Relaxed structures: Immm K2PtS2(001) on Fd-3m C(100)

1 cell of K2PtS2(001) on 4 of C(100), with [100] along [001]; the film is strained by +0.9% and −1.4% in the plane and +0.1% along its normal. The learned potential PET-MAD placed the film on the substrate, for up to three pairs of terminations. DFT then relaxed up to 6 Å on each side of the interface, with the rest of the substrate held and the rest of the film rigid, and the same atoms of each slab alone.

The interface (64 C, 8 H, 10 K, 5 Pt and 10 S atoms), relaxed in r2SCAN+rVV10:
97
Lattice="2.5165 2.5165 0 -5.0329 5.0329 0 0 0 51.84" pbc="T T F"
H -0.246 1.26 6.607
H -2.762 3.776 6.607
H -0.246 3.776 6.607
H -2.762 6.293 6.607
H 1.155 1.256 7.372
H -1.362 3.772 7.372
H 1.155 3.772 7.372
H -1.362 6.288 7.372
C 0.148 1.259 7.624
C -2.368 3.776 7.624
C 0.149 3.776 7.624
C -2.368 6.292 7.624
C -0.005 2.517 8.459
C 2.511 2.517 8.459
C -2.522 5.034 8.459
C -0.005 5.034 8.459
C -1.26 2.517 9.358
C 1.256 2.517 9.358
C -3.776 5.033 9.358
C -1.26 5.033 9.358
C -1.258 1.258 10.242
C 1.259 1.258 10.242
C -3.774 3.775 10.242
C -1.258 3.775 10.242
C 0 1.258 11.13
C -2.517 3.774 11.13
C 0 3.774 11.13
C -2.517 6.291 11.13
C 0 0 12.015
C -2.517 2.517 12.015
C 0 2.517 12.015
C -2.517 5.033 12.015
C -1.258 2.517 12.905
C 1.258 2.517 12.905
C -3.775 5.033 12.905
C -1.258 5.033 12.905
C -1.258 1.258 13.795
C 1.258 1.258 13.795
C -3.775 3.775 13.795
C -1.258 3.775 13.795
C 0 1.258 14.684
C -2.517 3.775 14.684
C 0 3.775 14.684
C -2.517 6.291 14.684
C 0 0 15.574
C -2.517 2.517 15.574
C 0 2.517 15.574
C -2.517 5.033 15.574
C -1.258 2.517 16.464
C 1.258 2.517 16.464
C -3.775 5.033 16.464
C -1.258 5.033 16.464
C -1.252 3.775 17.351
C 1.255 3.775 17.352
C -3.766 6.291 17.352
C -1.264 6.291 17.352
C 0.003 1.258 18.214
C -2.517 3.774 18.212
C 0 3.774 18.268
C -2.515 6.289 18.271
C 0.004 0.086 19.139
C 0 2.429 19.139
C -2.518 2.602 19.136
C -2.515 4.945 19.138
C -1.259 2.512 20.079
C 1.26 2.513 20.081
C -3.774 5.033 20.078
C -1.258 5.032 20.075
C 0.695 3.77 20.747
C -0.702 3.771 20.764
C -3.217 6.291 20.752
C -1.807 6.289 20.775
K -2.568 4.258 23.224
Pt -0.069 1.746 24.927
S 0.103 4.092 24.965
S -2.758 6.952 24.952
K -2.599 4.265 26.774
K 1.173 2.998 27.808
S -1.51 3.162 29.627
S -3.702 5.35 29.628
Pt -1.349 5.514 29.624
K 1.168 2.998 31.419
K -2.606 4.257 32.491
Pt -0.09 1.74 34.282
S 0.073 4.092 34.286
S -2.768 6.936 34.285
K -2.607 4.256 36.077
K 1.168 2.998 37.149
S -1.51 3.162 38.944
S -3.702 5.35 38.944
Pt -1.349 5.514 38.94
K 1.167 2.997 40.765
K -2.61 4.259 41.755
Pt -0.09 1.739 43.646
S 0.076 4.09 43.639
S -2.771 6.937 43.644
K -2.601 4.258 45.171

The strained slab of Immm K2PtS2(001) alone (10 K, 5 Pt and 10 S atoms), relaxed in r2SCAN+rVV10:
25
Lattice="2.5165 2.5165 0 -5.0329 5.0329 0 0 0 35.84" pbc="T T F"
K -2.639 4.236 7.038
Pt -0.123 1.72 8.541
S 0.041 4.072 8.561
S -2.804 6.917 8.56
K -2.64 4.236 10.441
K 1.134 2.976 11.413
S -1.544 3.14 13.264
S -3.736 5.329 13.265
Pt -1.383 5.493 13.26
K 1.133 2.976 15.056
K -2.64 4.235 16.128
Pt -0.124 1.718 17.919
S 0.038 4.07 17.923
S -2.802 6.915 17.922
K -2.641 4.235 19.714
K 1.134 2.977 20.786
S -1.544 3.14 22.58
S -3.736 5.329 22.581
Pt -1.383 5.493 22.577
K 1.133 2.975 24.402
K -2.644 4.237 25.392
Pt -0.124 1.718 27.282
S 0.042 4.069 27.276
S -2.805 6.916 27.281
K -2.635 4.236 28.808
